Relaxed structures: P-4m2 AlInP2(100) [zincblende (110)] on Fm-3m PbS(100)

3 cells of AlInP2(100) on 4 of PbS(100), with [001] along [001]; the film is strained by +4.5% and −0.9% in the plane and −1.5% along its normal. The learned potential PET-MAD placed the film on the substrate, for up to three pairs of terminations. DFT then relaxed up to 6 Å on each side of the interface, with the rest of the substrate held and the rest of the film rigid, and the same atoms of each slab alone.

The interface (15 Al, 15 In, 30 P, 32 Pb and 32 S atoms), relaxed in r2SCAN+rVV10:
124
Lattice="4.2033 4.2033 0 -8.4066 8.4066 0 0 0 56" pbc="T T F"
Pb -2.097 2.104 7.234
Pb -6.301 6.307 7.234
Pb -2.097 6.307 7.234
Pb -6.3 10.511 7.234
S 0.006 0.008 7.28
S -4.197 4.211 7.28
S 0.006 4.211 7.28
S -4.197 8.414 7.28
S -2.096 2.099 10.011
S -6.3 6.302 10.011
S -2.096 6.302 10.011
S -6.3 10.505 10.011
Pb -4.201 4.201 10.055
Pb 0.003 4.201 10.055
Pb -8.404 8.404 10.055
Pb -4.201 8.404 10.055
S 0 0 13.164
Pb -2.102 2.102 13.164
Pb 2.102 2.102 13.164
S -4.203 4.203 13.164
S 0 4.203 13.164
Pb -6.305 6.305 13.164
Pb -2.102 6.305 13.164
S -4.203 8.407 13.164
Pb 0 0 16.137
S -2.102 2.102 16.137
S 2.102 2.102 16.137
Pb -4.203 4.203 16.137
Pb 0 4.203 16.137
S -6.305 6.305 16.137
S -2.102 6.305 16.137
Pb -4.203 8.407 16.137
S 0 0 19.109
Pb -2.102 2.102 19.109
Pb 2.102 2.102 19.109
S -4.203 4.203 19.109
S 0 4.203 19.109
Pb -6.305 6.305 19.109
Pb -2.102 6.305 19.109
S -4.203 8.407 19.109
Pb 0 0 22.081
S -2.102 2.102 22.081
S 2.102 2.102 22.081
Pb -4.203 4.203 22.081
Pb 0 4.203 22.081
S -6.305 6.305 22.081
S -2.102 6.305 22.081
Pb -4.203 8.407 22.081
S 0.021 0.074 24.948
S -4.116 4.25 24.948
Pb 2.043 6.222 24.932
Pb -2.214 6.305 24.937
S -4.194 8.42 24.939
Pb -6.299 10.372 24.939
S 0.036 4.252 25.028
Pb -6.267 6.333 25.008
S -6.14 6.387 27.743
Pb -0.613 3.499 27.923
Pb -0.933 8.05 28.202
Pb -4.541 11.322 28.188
S 1.235 5.442 28.718
S -2.71 5.032 29.015
S 0.979 1.431 29.109
Pb -4.956 8.354 29.167
P 1.691 5.831 30.772
P -1.298 8.507 30.912
P -4.082 11.214 30.945
Al -0.159 0.948 31.005
Al -3.156 3.996 30.99
Al -5.935 6.642 31.122
In 0.444 4.576 32.738
P 0.663 2.042 32.929
P -2.082 4.83 32.914
In -2.427 7.344 32.864
In -5.233 10.103 32.907
P -4.94 7.594 33.049
P 1.535 5.681 34.799
P -1.248 8.47 34.849
Al -0.309 1.052 34.874
Al -3.084 3.843 34.861
Al -5.923 6.612 34.931
P -4.07 11.298 34.856
P 0.668 2.009 36.838
In 0.405 4.546 36.837
P -2.134 4.811 36.838
In -2.397 7.348 36.837
P -4.936 7.613 36.838
In -5.199 10.15 36.837
Al -0.29 1.04 38.808
Al -3.092 3.842 38.808
P 1.557 5.685 38.807
Al -5.894 6.644 38.808
P -1.245 8.487 38.807
P -4.048 11.289 38.807
P 0.668 2.009 40.778
In 0.405 4.546 40.777
P -2.134 4.811 40.778
In -2.397 7.348 40.777
P -4.936 7.613 40.778
In -5.199 10.15 40.777
Al -0.29 1.04 42.748
Al -3.092 3.842 42.748
P 1.557 5.685 42.747
Al -5.894 6.644 42.748
P -1.245 8.487 42.747
P -4.048 11.289 42.747
P 0.651 1.977 44.729
In 0.401 4.529 44.685
P -2.151 4.779 44.729
In -2.402 7.331 44.685
P -4.953 7.581 44.729
In -5.204 10.133 44.685
Al -0.303 1.014 46.745
Al -3.105 3.816 46.745
P 1.544 5.664 46.71
Al -5.907 6.619 46.745
P -1.258 8.466 46.71
P -4.06 11.268 46.71
In 0.109 4.236 48.191
In -2.693 7.038 48.191
In -5.496 9.841 48.191
P 0.552 1.875 48.782
P -2.25 4.678 48.782
P -5.053 7.48 48.782

The strained slab of P-4m2 AlInP2(100) [zincblende (110)] alone (15 Al, 15 In and 30 P atoms), relaxed in r2SCAN+rVV10:
60
Lattice="4.2033 4.2033 0 -8.4066 8.4066 0 0 0 32" pbc="T T F"
P 1.486 5.635 6.954
P -1.317 8.437 6.954
P -4.119 11.239 6.954
Al -0.573 0.774 7.634
Al -3.375 3.576 7.633
Al -6.177 6.378 7.633
In 0.41 4.559 9.022
In -2.392 7.361 9.022
In -5.194 10.164 9.022
P 0.679 2.026 9.175
P -2.123 4.828 9.175
P -4.925 7.631 9.175
Al -0.308 1.04 11.137
Al -3.111 3.843 11.137
P 1.526 5.677 11.079
Al -5.913 6.645 11.137
P -1.276 8.479 11.079
P -4.079 11.281 11.079
P 0.662 2.015 13.081
In 0.399 4.553 13.08
P -2.14 4.817 13.081
In -2.403 7.355 13.08
P -4.943 7.62 13.081
In -5.206 10.157 13.08
Al -0.296 1.046 15.051
Al -3.099 3.849 15.051
P 1.55 5.692 15.05
Al -5.901 6.651 15.051
P -1.252 8.494 15.05
P -4.054 11.296 15.05
P 0.662 2.015 17.021
In 0.399 4.553 17.02
P -2.14 4.817 17.021
In -2.403 7.355 17.02
P -4.943 7.62 17.021
In -5.206 10.157 17.02
Al -0.296 1.046 18.991
Al -3.099 3.849 18.991
P 1.55 5.692 18.99
Al -5.901 6.651 18.991
P -1.252 8.494 18.99
P -4.054 11.296 18.99
In 0.394 4.536 20.928
In -2.408 7.338 20.928
In -5.21 10.14 20.928
P 0.645 1.984 20.972
P -2.157 4.786 20.972
P -4.959 7.588 20.972
Al -0.309 1.021 22.988
Al -3.111 3.823 22.988
P 1.538 5.67 22.953
Al -5.914 6.625 22.988
P -1.265 8.473 22.953
P -4.067 11.275 22.953
In 0.103 4.243 24.434
In -2.7 7.045 24.434
In -5.502 9.847 24.434
P 0.546 1.882 25.025
P -2.257 4.684 25.025
P -5.059 7.487 25.025

The interface (15 Al, 15 In, 30 P, 32 Pb and 32 S atoms), relaxed in r2SCAN+rVV10:
124
Lattice="4.2033 4.2033 0 -8.4066 8.4066 0 0 0 56" pbc="T T F"
S 0.006 0.008 7.224
Pb -2.097 2.104 7.177
S -4.197 4.211 7.224
S 0.006 4.211 7.224
Pb -6.301 6.307 7.177
Pb -2.097 6.307 7.177
S -4.197 8.414 7.224
Pb -6.3 10.511 7.177
S -2.096 2.099 9.955
Pb -4.201 4.201 9.998
Pb 0.003 4.201 9.998
S -6.3 6.302 9.955
S -2.096 6.302 9.955
Pb -8.404 8.404 9.998
Pb -4.201 8.404 9.998
S -6.3 10.505 9.955
S 0 0 13.107
Pb -2.102 2.102 13.107
Pb 2.102 2.102 13.107
S -4.203 4.203 13.107
S 0 4.203 13.107
Pb -6.305 6.305 13.107
Pb -2.102 6.305 13.107
S -4.203 8.407 13.107
Pb 0 0 16.08
S -2.102 2.102 16.08
S 2.102 2.102 16.08
Pb -4.203 4.203 16.08
Pb 0 4.203 16.08
S -6.305 6.305 16.08
S -2.102 6.305 16.08
Pb -4.203 8.407 16.08
S 0 0 19.052
Pb -2.102 2.102 19.052
Pb 2.102 2.102 19.052
S -4.203 4.203 19.052
S 0 4.203 19.052
Pb -6.305 6.305 19.052
Pb -2.102 6.305 19.052
S -4.203 8.407 19.052
Pb 0 0 22.024
S -2.102 2.102 22.024
S 2.102 2.102 22.024
Pb -4.203 4.203 22.024
Pb 0 4.203 22.024
S -6.305 6.305 22.024
S -2.102 6.305 22.024
Pb -4.203 8.407 22.024
Pb 2.09 6.284 24.985
S -4.178 8.411 24.978
Pb 2.094 2.093 25.06
S 0.015 4.226 25.13
S 4.148 4.201 25.128
Pb -6.315 6.32 25.07
Pb -2.117 6.301 25.063
S -0.027 8.36 25.202
S -2.177 6.227 27.804
S -6.315 10.388 27.764
Pb 0.079 0.078 27.916
Pb -4.202 4.368 27.95
S -6.264 6.332 27.942
Pb -4.21 8.472 27.973
Pb -0.06 4.326 28.177
S -1.932 2.187 28.416
P 2.216 3.218 30.84
P -0.525 5.873 30.876
P -3.413 8.72 30.892
In 1.987 5.725 30.953
In -1.005 8.263 31.268
In -3.817 11.136 31.293
Al 1.374 2.329 32.839
P -0.989 2.703 32.832
P -3.811 5.465 32.831
P -6.623 8.338 32.839
Al -1.424 5.039 32.867
Al -4.294 7.815 32.874
In 2.051 5.754 34.806
In -0.768 8.54 34.849
P -3.313 8.805 34.842
In -3.568 11.359 34.84
P 2.303 3.213 34.865
P -0.498 6.006 34.858
Al 1.337 2.243 36.812
P -1.02 2.685 36.811
Al -1.465 5.045 36.812
P -3.822 5.487 36.811
Al -4.268 7.848 36.812
P -6.624 8.29 36.811
P 2.295 3.212 38.781
In 2.032 5.75 38.781
P -0.507 6.014 38.781
In -0.77 8.552 38.781
P -3.309 8.817 38.781
In -3.573 11.354 38.781
Al 1.337 2.243 40.752
P -1.02 2.685 40.751
Al -1.465 5.045 40.752
P -3.822 5.487 40.751
Al -4.268 7.848 40.752
P -6.624 8.29 40.751
P 2.295 3.212 42.721
In 2.032 5.75 42.721
P -0.507 6.014 42.721
In -0.77 8.552 42.721
P -3.309 8.817 42.721
In -3.573 11.354 42.721
Al 1.322 2.233 44.664
P -1.042 2.671 44.717
Al -1.48 5.036 44.664
P -3.844 5.473 44.717
Al -4.282 7.838 44.664
P -6.646 8.275 44.717
P 2.313 3.22 46.619
P -0.489 6.023 46.619
P -3.291 8.825 46.619
In 2.043 5.751 46.768
In -0.759 8.553 46.768
In -3.561 11.355 46.768
Al 1.065 1.974 48.169
Al -1.737 4.777 48.169
Al -4.539 7.579 48.169
P -1.083 2.627 48.829
P -3.885 5.43 48.829
P -6.687 8.232 48.829

The strained slab of P-4m2 AlInP2(100) [zincblende (110)] alone (15 Al, 15 In and 30 P atoms), relaxed in r2SCAN+rVV10:
60
Lattice="4.2033 4.2033 0 -8.4066 8.4066 0 0 0 32" pbc="T T F"
P 2.186 3.093 6.972
P -0.617 5.895 6.972
P -3.418 8.697 6.972
In 1.749 5.458 7.551
In -1.052 8.261 7.551
In -3.855 11.063 7.551
Al 1.336 2.243 9.009
P -1.025 2.684 9.042
Al -1.466 5.045 9.009
P -3.828 5.486 9.043
Al -4.268 7.848 9.009
P -6.63 8.288 9.043
P 2.283 3.192 11.031
P -0.519 5.994 11.031
P -3.322 8.797 11.031
In 2.029 5.74 11.055
In -0.773 8.542 11.055
In -3.576 11.345 11.055
Al 1.335 2.246 13.009
P -1.022 2.688 13.008
Al -1.467 5.049 13.009
P -3.824 5.491 13.008
Al -4.269 7.851 13.009
P -6.626 8.293 13.008
P 2.293 3.215 14.978
In 2.03 5.753 14.978
P -0.509 6.018 14.978
In -0.772 8.555 14.978
P -3.311 8.82 14.978
In -3.574 11.357 14.978
Al 1.335 2.246 16.948
P -1.022 2.688 16.948
Al -1.467 5.049 16.948
P -3.824 5.491 16.948
Al -4.269 7.851 16.948
P -6.626 8.293 16.948
P 2.293 3.215 18.918
In 2.03 5.753 18.918
P -0.509 6.018 18.918
In -0.772 8.555 18.918
P -3.311 8.82 18.918
In -3.574 11.357 18.918
Al 1.32 2.237 20.861
P -1.044 2.674 20.914
Al -1.482 5.039 20.861
P -3.846 5.476 20.914
Al -4.284 7.841 20.861
P -6.648 8.279 20.914
P 2.311 3.224 22.816
P -0.491 6.026 22.816
P -3.293 8.828 22.816
In 2.041 5.754 22.965
In -0.761 8.556 22.965
In -3.563 11.358 22.965
Al 1.063 1.978 24.366
Al -1.739 4.78 24.366
Al -4.541 7.582 24.366
P -1.085 2.631 25.026
P -3.887 5.433 25.026
P -6.689 8.235 25.026
